Relaxed structures: Pt3PdCo4

In Pt3PdCo4, the spins of the Co atoms were started parallel, alternating in sign from one plane of Co to the next, or absent. Indices refer to the conventional cell of the ordered crystal (P4mm). The atoms, the lattice and the sizes of the moments relaxed in each state.

Pt3PdCo4 (P4mm), spins ferromagnetic, relaxed in PBEsol (VASP):
{"group": "P4mm", "cell": {"a": 2.66, "c": 14.499}, "sites": [["Co", "1a", 0, 0, 0.2514], ["Co", "1a", 0, 0, 0.5043], ["Co", "1a", 0, 0, 0.9979], ["Co", "1b", 0.5, 0.5, 0.6074], ["Pd", "1a", 0, 0, 0.732], ["Pt", "1b", 0.5, 0.5, 0.1255], ["Pt", "1b", 0.5, 0.5, 0.3763], ["Pt", "1b", 0.5, 0.5, 0.8759]]}

Pt3PdCo4 (P4mm), no spin, relaxed in PBEsol (VASP):
{"group": "P4mm", "cell": {"a": 2.64, "c": 14.321}, "sites": [["Co", "1a", 0, 0, 0.0009], ["Co", "1a", 0, 0, 0.2506], ["Co", "1a", 0, 0, 0.5039], ["Co", "1b", 0.5, 0.5, 0.605], ["Pd", "1a", 0, 0, 0.7312], ["Pt", "1b", 0.5, 0.5, 0.1254], ["Pt", "1b", 0.5, 0.5, 0.3763], ["Pt", "1b", 0.5, 0.5, 0.8774]]}
